Relaxed structures from a DFT study of these cases:
- an O vacancy with added H near the interface of amorphous HfO2 on amorphous In3GaZn2O8
- an O vacancy near the interface of amorphous HfO2 on amorphous In3GaZn2O8

They can include metastable forms and reference structures, such as a clean host or a free molecule. Learned potentials proposed many of the starting structures, and made any amorphous part.

A periodic cell (Ga10HHf40In30O159Zn20, charge +1), relaxed in r2SCAN:
260
Lattice="11 0 0 0 11 0 0 0 26.6804" pbc="T T T"
O 8.02 1.226 0.023
O 5.095 3.077 0.063
O 4.367 5.768 0.304
In 1.718 9.317 0.289
H 7.331 1.632 0.593
O 3.482 8.306 0.649
Ga 0.878 4.117 0.696
O 10.517 5.423 0.897
In 9.79 1.864 1.078
O 0.38 7.845 1.141
Zn 4.885 1.449 1.196
O 7.003 5.345 1.413
O 7.447 9.748 1.387
Zn 6.887 7.515 1.525
O 8.841 7.381 1.601
In 9.686 9.383 1.807
O 0.627 2.689 1.938
Zn 5.7 3.971 1.876
O 1.978 5.091 1.91
In 4.776 9.755 1.898
O 0.758 10.26 1.946
In 3.701 6.589 2.071
O 6.517 2.147 2.295
In 8.854 5.285 2.337
Ga 0.747 6.455 2.368
O 9.293 0.374 2.506
In 1.784 1.012 2.463
Zn 7.274 0.266 2.61
O 3.552 2.143 2.588
O 5.346 7.774 2.741
O 9.159 3.227 2.786
O 3.074 10.424 3.192
Zn 3.08 3.901 3.291
O 4.699 5.025 3.267
O 2.129 7.317 3.27
O 10.538 5.895 3.645
O 5.774 10.675 3.732
In 1.55 9.164 3.844
Zn 7.634 2.514 3.875
O 10.306 9.084 3.926
Zn 4.29 0.867 3.98
In 10.969 3.559 4.031
O 7.936 5.642 4.249
O 0.648 1.378 4.321
In 9.947 0.133 4.573
In 5.778 6.529 4.574
In 9.248 7.367 4.69
O 1.879 4 4.775
O 7.278 8.072 4.848
O 8.002 0.697 4.893
In 6.623 9.867 5.461
O 3.48 1.381 5.586
O 7.024 3.095 5.624
O 9.776 3.704 5.694
O 3.87 6.886 5.713
Ga 8.057 4.657 5.863
O 1.864 9.122 5.899
In 1.527 1.276 6.3
In 2.607 5.27 6.259
O 6.284 5.481 6.318
O 10.711 0.055 6.544
O 4.746 9.691 6.491
O 9.866 7.969 6.565
Ga 3.412 8.397 6.66
In 7.627 1.457 6.902
Zn 5.47 3.57 6.859
Ga 4.236 0.413 6.985
Zn 0.303 9.166 7.031
O 7.547 10.382 7.241
O 5.582 1.559 7.429
O 3.797 4.192 7.515
O 8.751 5.353 7.47
O 0.981 5.573 7.465
In 10.53 4.023 7.711
O 2.679 0.341 7.929
O 0.822 2.326 7.968
Ga 9.098 7.097 7.951
O 9.051 2.32 8.085
Zn 6.421 6.03 8.131
O 2.963 8.059 8.459
In 10.274 0.575 8.59
O 7.496 7.604 8.738
O 6.341 4.036 8.773
O 0.496 9.752 8.9
Zn 1.388 6.697 9.009
In 7.024 9.73 9.132
O 10.368 7.029 9.287
Zn 2.076 2.019 9.422
Zn 5.43 1.337 9.46
In 2.603 9.9 9.524
In 4.333 4.431 9.562
O 4.933 10.408 9.597
O 5.322 6.371 9.749
O 7.287 1.163 9.753
In 8.004 3.337 9.775
O 10.018 4.251 9.814
O 9.061 10.036 9.765
O 3.973 2.433 9.904
O 2.659 5.637 10.2
Ga 10.495 8.789 10.295
O 10.437 1.233 10.53
In 3.754 7.337 10.695
O 1.282 7.932 10.745
O 2.285 0.505 10.78
Ga 9.771 5.918 10.795
In 6.977 7.069 11.021
O 1.639 3.007 11.199
O 7.974 5.267 11.163
O 6.58 9.086 11.155
In 8.56 0.578 11.297
O 9.135 7.67 11.342
In 10.602 3.062 11.638
O 3.484 9.153 11.573
Ga 5.101 10.138 11.578
O 8.489 2.706 11.792
Zn 0.743 0.384 11.882
In 3.547 1.946 11.964
O 4.04 4.083 12.084
In 2.035 4.846 12.089
O 10.802 9.687 12.088
O 5.412 0.9 12.233
O 10.859 5.264 12.177
O 5.236 6.813 12.45
In 1.346 8.337 12.804
Zn 8.082 4.255 12.915
O 8.033 10.666 13.041
In 9.108 8.786 13.124
O 10.778 1.501 13.168
Ga 4.976 5.15 13.212
O 2.271 6.492 13.427
O 2.588 0.994 13.582
O 5.167 9.854 13.651
O 6.402 4.161 13.757
O 1.203 3.903 13.938
O 10.669 7.559 13.934
Zn 5.801 8.028 13.933
O 7.654 7.643 13.999
Hf 6.345 0.409 14.2
O 9.25 4.641 14.401
Hf 0.061 5.644 14.387
Zn 3.363 10.369 14.351
Zn 9.766 0.719 14.706
Hf 1.165 2.041 14.689
O 2.235 8.773 14.71
O 4.327 5.313 14.969
O 5.209 1.949 15.056
O 8.062 0.418 15.394
Hf 3.116 6.956 15.37
O 0.465 10.942 15.379
Zn 8.303 6.714 15.51
O 10.415 2.421 15.688
Hf 5.831 3.91 15.72
O 4.879 7.978 15.654
O 1.52 5.838 15.943
O 5.818 10.762 16.149
O 2.465 2.405 16.209
O 7.498 2.813 16.343
O 10.022 5.983 16.265
O 3.095 10.748 16.3
Hf 9.259 3.899 16.399
O 6.981 5.446 16.353
Hf 1.352 9.739 16.641
Hf 4.335 1.235 16.806
O 7.645 7.951 17.012
Hf 5.811 8.936 17.166
Hf 7.794 0.935 17.306
O 4.681 3.426 17.314
O 2.518 7.828 17.319
O 10.808 8.302 17.372
O 0.12 4.108 17.606
O 9.492 10.684 17.644
Hf 0.632 6.432 17.688
Hf 1.999 3.327 17.895
O 8.622 4.636 18.211
O 5.939 1.288 18.281
O 9.22 2.059 18.277
Hf 7.079 6.017 18.316
Hf 9.037 8.811 18.306
O 5.303 7.376 18.393
O 4.496 9.89 18.52
O 7.23 10.039 18.495
O 1.292 10.655 18.47
O 3.357 1.902 18.649
O 2.195 5.168 18.749
O 0.883 2.122 19.108
Hf 10.48 0.546 19.223
O 5.986 4.821 19.341
Hf 3.579 8.129 19.283
Hf 5.226 3.009 19.387
Hf 10.048 3.654 19.416
O 10.675 5.85 19.517
O 8.356 7.177 19.457
O 1.453 7.694 19.718
Hf 2.51 0.64 20.032
O 9.996 9.469 20.002
Hf 5.927 10.718 20.009
O 6.8 2.421 20.486
Hf 1.527 5.76 20.642
O 4.519 1.041 20.684
O 9.823 1.918 20.714
O 8.726 4.484 20.733
O 3.614 6.633 20.677
O 2.747 9.668 20.694
O 5.17 9.059 20.902
O 0.658 0.157 20.991
O 0.49 3.972 21.035
O 4.255 3.697 21.096
Hf 9.309 6.339 21.106
Hf 0.721 9.055 21.165
O 7.376 10.712 21.366
O 2.308 1.894 21.674
Hf 7.504 3.453 21.943
O 0.102 6.973 21.889
O 8.034 7.623 22.038
Hf 0.332 2.117 22.053
Hf 4.396 5.473 22.185
O 6.42 5.155 22.338
O 2.271 5.596 22.535
Hf 3.959 9.063 22.512
Hf 4.136 2.169 22.57
Hf 8.233 9.532 22.602
O 1.995 8.53 22.788
O 10.232 9.423 22.802
O 4.253 0.004 23.046
O 8.862 5.378 23.078
O 6.196 2.273 23.248
O 4.899 7.311 23.214
O 8.906 2.568 23.25
O 4.114 4.032 23.628
O 0.59 0.672 23.721
Hf 7.223 6.588 23.702
O 0.441 3.228 23.788
Hf 1.373 6.855 23.811
O 7.234 8.667 24.175
O 8.555 10.902 24.321
O 3.208 1.838 24.451
Hf 9.773 4.184 24.489
Hf 7.538 1.748 24.619
O 3.845 9.154 24.735
Hf 10.527 10.24 24.69
O 10.937 5.894 24.893
O 5.773 5.753 24.973
O 2.84 6.293 25.015
Hf 4.08 0.103 25.073
O 0.601 8.493 25.23
O 6.08 0.271 25.336
Hf 1.196 1.874 25.272
O 7.988 3.575 25.371
O 8.39 6.382 25.456
Hf 3.941 4.291 25.626
Hf 4.503 7.372 25.562
Hf 7.343 9.756 25.999
O 10.829 0.571 26.216
O 10.603 3.142 26.193
O 2.175 3.537 26.196
Zn 7.053 5.02 26.243
O 9.333 9.141 26.197
O 2.4 0.215 26.262
Hf 10.067 7.116 26.334
O 6.114 8.237 26.489

A periodic cell (Ga10HHf40In30O159Zn20, charge +3), relaxed in HSE06:
260
Lattice="11 0 0 0 11 0 0 0 26.6804" pbc="T T T"
O 4.396 5.79 0.302
In 1.744 9.426 0.456
O 4.226 0.45 0.605
Zn 6.104 1.454 0.592
O 3.528 8.362 0.637
Ga 0.826 4.049 0.713
O 10.478 5.424 0.865
H 3.774 1.149 1.145
In 9.64 1.786 1.198
O 0.392 7.962 1.248
O 6.614 10.208 1.197
O 0.27 10.924 1.187
O 7.024 5.285 1.401
Zn 6.824 7.31 1.411
O 8.784 7.514 1.636
In 9.803 9.405 1.81
Zn 5.628 3.952 1.92
O 1.923 5.093 1.871
In 4.715 9.585 1.981
O 0.438 2.795 2.073
In 3.669 6.508 2.053
In 8.835 5.274 2.343
Ga 0.728 6.452 2.36
In 1.533 1.009 2.545
O 3.262 2.107 2.463
O 9.051 0.201 2.597
O 6.156 2.091 2.632
O 2.547 10.114 2.589
O 5.335 7.639 2.729
Zn 7.118 0.188 2.817
O 8.979 3.182 2.784
Zn 2.945 3.871 3.246
O 4.612 4.957 3.277
O 2.145 7.205 3.302
O 10.488 5.92 3.606
Zn 4.481 1.288 3.74
O 5.455 10.572 3.731
O 10.47 9.123 3.902
Zn 7.559 2.533 3.964
In 10.898 3.561 4.059
In 1.643 8.979 4.069
O 0.464 1.32 4.343
O 7.919 5.659 4.25
In 5.757 6.51 4.572
In 9.214 7.4 4.642
In 9.803 0.054 4.675
O 7.267 8.143 4.713
O 1.822 3.953 4.799
O 7.83 0.623 4.915
O 3.349 1.114 5.316
In 6.522 9.834 5.481
O 7.032 3.096 5.717
O 9.748 3.745 5.694
O 3.834 6.846 5.728
Ga 8.038 4.68 5.886
O 1.887 9.036 6.043
In 1.476 1.271 6.279
In 2.566 5.224 6.275
O 6.282 5.523 6.308
O 9.828 7.968 6.517
O 4.716 9.616 6.513
O 10.675 0.015 6.566
Ga 4.149 0.361 6.816
Ga 3.446 8.296 6.783
Zn 5.463 3.59 6.895
In 7.533 1.426 7.021
Zn 0.261 9.142 7.103
O 7.464 10.356 7.241
O 5.458 1.524 7.319
O 3.786 4.202 7.524
O 8.737 5.358 7.475
O 0.966 5.567 7.484
In 10.509 4.027 7.723
O 2.656 0.339 7.848
O 0.81 2.334 7.93
Ga 9.08 7.103 7.937
O 9.048 2.3 8.059
Zn 6.414 6.021 8.154
In 10.262 0.575 8.612
O 2.977 8.049 8.554
O 7.475 7.607 8.702
O 6.327 4.028 8.761
O 0.494 9.764 8.936
Zn 1.358 6.668 9.072
In 6.997 9.688 9.137
O 10.334 7.045 9.272
Zn 5.353 1.302 9.381
Zn 2.043 2.066 9.427
In 2.623 9.944 9.512
In 4.32 4.436 9.583
O 4.914 10.394 9.595
O 7.239 1.209 9.671
O 9.03 10.05 9.748
In 7.995 3.357 9.767
O 9.991 4.256 9.802
O 5.312 6.356 9.769
O 3.954 2.448 9.893
O 2.665 5.639 10.228
Ga 10.482 8.791 10.32
O 10.391 1.24 10.534
In 3.75 7.336 10.713
O 2.258 0.53 10.751
Ga 9.753 5.929 10.798
O 1.21 7.886 10.782
In 6.953 7.056 11.047
O 6.538 9.062 11.135
O 1.609 3.025 11.188
O 7.963 5.275 11.156
In 8.487 0.603 11.251
O 9.106 7.678 11.336
O 3.457 9.156 11.544
In 10.581 3.062 11.639
Ga 5.079 10.133 11.583
O 8.467 2.712 11.764
Zn 0.716 0.394 11.871
In 3.542 1.948 11.949
O 4.019 4.076 12.091
In 2.021 4.843 12.102
O 10.79 9.69 12.099
O 5.395 0.894 12.216
O 10.836 5.247 12.168
O 5.229 6.806 12.461
In 1.31 8.32 12.819
Zn 8.063 4.25 12.915
O 8.005 10.681 12.995
In 9.09 8.803 13.11
O 10.795 1.528 13.173
Ga 4.95 5.144 13.22
O 2.271 6.499 13.424
O 2.595 1.013 13.569
O 5.154 9.866 13.65
O 6.383 4.162 13.755
O 1.212 3.922 13.94
O 10.638 7.553 13.921
Zn 5.792 8.038 13.937
O 7.653 7.698 14.027
Hf 6.349 0.411 14.19
O 9.236 4.652 14.402
Hf 0.05 5.644 14.379
Zn 3.344 10.379 14.355
Zn 9.79 0.755 14.721
Hf 1.187 2.059 14.686
O 2.212 8.782 14.715
O 4.33 5.323 14.979
O 5.22 1.946 15.066
O 8.077 0.419 15.377
Hf 3.112 6.97 15.37
O 0.49 10.979 15.414
Zn 8.302 6.727 15.512
O 10.436 2.458 15.678
Hf 5.837 3.917 15.718
O 4.875 7.99 15.663
O 1.517 5.856 15.932
O 2.472 2.403 16.232
O 5.848 10.776 16.163
O 7.505 2.813 16.346
O 10.03 5.982 16.262
O 3.112 10.749 16.317
Hf 9.259 3.905 16.395
O 6.99 5.446 16.364
Hf 1.367 9.759 16.662
Hf 4.348 1.244 16.814
O 7.661 7.95 17.047
Hf 5.827 8.943 17.163
Hf 7.803 0.934 17.29
O 4.7 3.412 17.317
O 2.516 7.838 17.328
O 10.812 8.311 17.404
O 0.128 4.116 17.619
Hf 0.632 6.436 17.666
O 9.495 10.684 17.678
Hf 2.002 3.328 17.908
O 9.252 2.067 18.249
O 8.63 4.651 18.215
O 5.956 1.288 18.299
Hf 7.083 6.029 18.32
Hf 9.044 8.814 18.34
O 5.314 7.388 18.395
O 4.526 9.892 18.532
O 7.242 10.043 18.51
O 1.299 10.668 18.516
O 3.369 1.921 18.681
O 2.197 5.173 18.75
Hf 10.491 0.56 19.23
O 0.906 2.137 19.166
O 5.992 4.83 19.345
Hf 3.609 8.146 19.284
Hf 5.246 3.016 19.377
Hf 10.038 3.674 19.397
O 10.695 5.892 19.518
O 8.352 7.186 19.486
O 1.497 7.719 19.751
Hf 5.938 10.728 20.002
Hf 2.507 0.688 20.084
O 10.004 9.472 20.067
O 6.806 2.432 20.501
Hf 1.549 5.78 20.63
O 4.526 1.05 20.715
O 9.797 1.938 20.688
O 8.747 4.516 20.742
O 3.645 6.638 20.666
O 2.761 9.708 20.733
O 5.174 9.077 20.917
O 0.653 0.195 21.036
O 0.472 4.006 21.029
O 4.3 3.691 21.112
Hf 9.346 6.362 21.092
Hf 0.773 9.06 21.163
O 7.379 10.71 21.386
O 2.314 1.899 21.796
Hf 7.513 3.482 21.933
O 0.145 6.989 21.905
Hf 0.284 2.176 22.014
O 8.128 7.66 22.086
Hf 4.434 5.495 22.156
O 6.462 5.21 22.335
O 2.313 5.613 22.518
Hf 3.993 9.097 22.531
Hf 4.212 2.182 22.567
Hf 8.302 9.578 22.598
O 2.03 8.547 22.841
O 10.347 9.407 22.89
O 4.222 0.049 23.1
O 8.889 5.401 23.095
O 8.992 2.637 23.216
O 4.948 7.325 23.228
O 6.287 2.316 23.284
O 4.149 4.056 23.61
O 0.545 3.385 23.744
Hf 7.234 6.647 23.703
O 0.267 0.883 23.787
Hf 1.41 6.835 23.813
O 7.221 8.765 24.129
O 8.676 10.896 24.311
Hf 9.795 4.25 24.442
Hf 7.688 1.741 24.611
O 3.333 1.943 24.581
Hf 10.7 10.172 24.648
O 3.939 9.154 24.75
O 10.992 5.868 24.948
O 5.81 5.74 24.969
O 2.914 6.272 24.995
Hf 4.003 0.092 25.122
Hf 1.333 2.077 25.069
O 6.073 0.331 25.276
O 0.557 8.379 25.286
O 8.166 3.56 25.427
O 8.432 6.46 25.436
Hf 4.561 7.373 25.544
Hf 4.002 4.313 25.589
O 1.821 10.967 25.622
Hf 7.347 9.822 25.953
O 10.729 2.784 26.223
O 2.211 3.601 26.239
Zn 6.973 4.826 26.225
Hf 10.072 7.141 26.324
O 9.361 9.29 26.279
O 6.237 8.166 26.436
O 8.057 1.14 26.641
O 5.403 3.253 26.662

A periodic cell (Ga10HHf40In30O159Zn20, charge +3), relaxed in HSE06:
260
Lattice="11 0 0 0 11 0 0 0 26.6804" pbc="T T T"
O 5.319 3.222 0.05
O 4.399 5.782 0.306
In 1.745 9.417 0.444
O 4.267 0.287 0.57
Zn 5.982 1.416 0.567
O 3.499 8.323 0.644
Ga 0.819 4.043 0.715
O 10.484 5.422 0.872
In 9.603 1.816 1.183
O 6.765 10.066 1.246
O 0.254 10.902 1.151
O 0.386 7.962 1.252
O 7.028 5.326 1.397
Zn 6.829 7.392 1.427
H 3.632 2.055 1.625
O 8.793 7.513 1.643
In 9.776 9.417 1.8
Zn 5.66 4 1.903
O 1.923 5.092 1.875
In 4.728 9.64 1.903
In 3.678 6.561 2.034
O 0.457 2.776 2.081
In 8.834 5.3 2.345
Ga 0.725 6.455 2.355
In 1.481 0.96 2.522
O 3.242 2.17 2.507
O 9.084 0.24 2.607
O 2.517 10.131 2.607
O 6.116 2.102 2.663
O 5.331 7.68 2.731
Zn 7.14 0.193 2.784
O 8.976 3.201 2.777
Zn 2.932 4.031 3.304
O 4.628 4.99 3.271
O 2.142 7.191 3.312
O 10.497 5.913 3.612
O 5.477 10.572 3.702
Zn 4.569 1.299 3.8
O 10.458 9.128 3.898
Zn 7.564 2.534 3.964
In 10.893 3.564 4.056
In 1.633 8.967 4.068
O 0.486 1.318 4.343
O 7.923 5.668 4.253
In 5.758 6.535 4.572
In 9.221 7.405 4.648
In 9.808 0.059 4.682
O 7.273 8.144 4.724
O 1.819 3.944 4.832
O 7.835 0.634 4.913
O 3.375 1.157 5.3
In 6.525 9.845 5.462
O 7.031 3.102 5.716
O 9.745 3.736 5.691
O 3.83 6.85 5.735
Ga 8.034 4.686 5.883
O 1.883 9.042 6.04
In 1.486 1.288 6.276
In 2.566 5.236 6.311
O 6.278 5.531 6.305
O 9.835 7.977 6.52
O 4.712 9.629 6.486
O 10.682 0.029 6.568
Ga 4.158 0.373 6.807
Ga 3.445 8.31 6.78
Zn 5.467 3.601 6.903
In 7.537 1.431 7.022
Zn 0.265 9.152 7.108
O 7.456 10.361 7.233
O 5.462 1.535 7.319
O 3.789 4.205 7.539
O 8.743 5.366 7.466
O 0.957 5.577 7.496
In 10.503 4.03 7.726
O 2.658 0.342 7.823
O 0.819 2.347 7.927
Ga 9.082 7.11 7.936
O 9.052 2.304 8.06
Zn 6.41 6.031 8.152
In 10.267 0.581 8.616
O 2.979 8.06 8.55
O 7.475 7.612 8.697
O 6.332 4.037 8.764
O 0.499 9.771 8.939
Zn 1.355 6.677 9.084
In 6.999 9.692 9.132
O 10.33 7.052 9.276
Zn 5.356 1.307 9.384
Zn 2.039 2.086 9.433
In 2.63 9.955 9.506
In 4.329 4.441 9.602
O 4.913 10.401 9.587
O 7.242 1.212 9.67
O 9.032 10.055 9.744
In 7.996 3.36 9.773
O 9.988 4.26 9.804
O 5.314 6.363 9.772
O 3.955 2.452 9.895
O 2.667 5.645 10.23
Ga 10.482 8.796 10.323
O 10.392 1.246 10.537
O 2.255 0.54 10.742
In 3.751 7.342 10.718
Ga 9.75 5.933 10.802
O 1.207 7.887 10.786
In 6.953 7.061 11.055
O 6.535 9.067 11.127
O 1.608 3.032 11.191
O 7.961 5.278 11.16
In 8.489 0.604 11.254
O 9.103 7.683 11.338
O 3.456 9.166 11.537
Ga 5.08 10.137 11.583
In 10.581 3.066 11.651
O 8.466 2.714 11.767
Zn 0.72 0.396 11.874
In 3.543 1.95 11.951
O 4.022 4.082 12.087
In 2.021 4.848 12.105
O 10.79 9.693 12.1
O 5.396 0.897 12.214
O 10.835 5.249 12.169
O 5.227 6.809 12.463
In 1.307 8.32 12.823
Zn 8.06 4.251 12.92
O 8.002 10.68 12.995
In 9.09 8.805 13.115
O 10.793 1.525 13.176
Ga 4.949 5.147 13.226
O 2.272 6.5 13.423
O 2.591 1.01 13.564
O 5.154 9.868 13.649
O 6.379 4.161 13.757
O 1.209 3.919 13.937
O 10.636 7.552 13.922
Zn 5.791 8.04 13.942
O 7.652 7.693 14.025
Hf 6.35 0.41 14.196
O 9.237 4.646 14.403
Hf 0.048 5.643 14.382
Zn 3.343 10.38 14.359
Zn 9.793 0.749 14.731
Hf 1.186 2.056 14.69
O 2.215 8.781 14.713
O 4.328 5.322 14.983
O 5.219 1.943 15.067
O 8.078 0.412 15.38
Hf 3.11 6.971 15.376
O 0.493 10.976 15.419
Zn 8.299 6.728 15.516
O 10.437 2.454 15.681
Hf 5.836 3.914 15.723
O 4.876 7.988 15.666
O 1.514 5.851 15.929
O 2.472 2.401 16.233
O 5.849 10.772 16.165
O 7.504 2.808 16.347
O 10.028 5.98 16.262
O 3.114 10.747 16.319
Hf 9.258 3.902 16.4
O 6.991 5.442 16.366
Hf 1.371 9.755 16.672
Hf 4.35 1.242 16.82
O 7.662 7.949 17.049
Hf 5.826 8.939 17.168
Hf 7.803 0.929 17.296
O 4.703 3.405 17.321
O 2.51 7.835 17.324
O 10.811 8.309 17.41
O 0.127 4.113 17.621
Hf 0.634 6.433 17.665
O 9.494 10.68 17.685
Hf 2.001 3.325 17.912
O 8.631 4.648 18.219
O 5.956 1.281 18.304
O 9.253 2.065 18.252
Hf 7.082 6.024 18.324
Hf 9.044 8.81 18.347
O 5.317 7.383 18.4
O 4.526 9.887 18.534
O 7.24 10.037 18.515
O 1.299 10.667 18.52
O 3.369 1.917 18.686
O 2.196 5.169 18.748
Hf 10.492 0.558 19.235
O 0.906 2.137 19.172
O 5.995 4.819 19.345
Hf 3.625 8.142 19.313
Hf 5.249 3.007 19.387
Hf 10.039 3.672 19.401
O 10.698 5.895 19.518
O 8.351 7.181 19.488
O 1.512 7.72 19.762
Hf 5.934 10.714 20.009
Hf 2.507 0.688 20.092
O 10.004 9.467 20.076
O 6.813 2.424 20.505
Hf 1.553 5.778 20.631
O 4.527 1.039 20.721
O 9.798 1.936 20.692
O 8.749 4.514 20.749
O 3.651 6.609 20.665
O 2.76 9.714 20.747
O 5.157 9.056 20.911
O 0.652 0.195 21.038
O 0.473 4.006 21.031
O 4.316 3.673 21.129
Hf 9.348 6.36 21.094
Hf 0.777 9.06 21.172
O 7.372 10.695 21.393
O 2.317 1.894 21.807
Hf 7.507 3.482 21.936
O 0.147 6.985 21.91
Hf 0.286 2.177 22.016
O 8.134 7.665 22.082
Hf 4.428 5.473 22.168
O 6.459 5.216 22.328
O 2.311 5.604 22.52
Hf 4.218 2.148 22.592
Hf 3.993 9.113 22.552
Hf 8.322 9.581 22.601
O 2.035 8.539 22.845
O 10.366 9.408 22.898
O 4.25 0.04 23.12
O 8.88 5.407 23.102
O 8.987 2.645 23.222
O 4.955 7.326 23.242
O 6.291 2.324 23.294
O 4.138 4.032 23.621
Hf 7.22 6.657 23.693
O 0.257 0.894 23.777
O 0.547 3.388 23.752
Hf 1.407 6.828 23.812
O 7.244 8.762 24.123
O 8.694 10.904 24.327
Hf 9.787 4.245 24.438
Hf 7.682 1.738 24.626
O 3.333 1.919 24.61
Hf 10.723 10.175 24.658
O 3.91 9.142 24.767
O 10.984 5.864 24.95
O 5.803 5.717 24.963
O 2.905 6.245 24.997
Hf 1.334 2.068 25.064
Hf 4.002 0.074 25.204
O 6.102 0.32 25.25
O 0.566 8.364 25.288
O 8.16 3.564 25.444
O 8.422 6.459 25.447
Hf 4.548 7.361 25.537
Hf 3.999 4.306 25.598
O 1.768 10.945 25.597
Hf 7.357 9.817 25.945
O 10.723 2.781 26.232
Zn 7.046 4.927 26.213
O 2.215 3.571 26.272
Hf 10.081 7.144 26.321
O 9.374 9.277 26.268
O 6.22 8.16 26.404
O 8 1.155 26.673
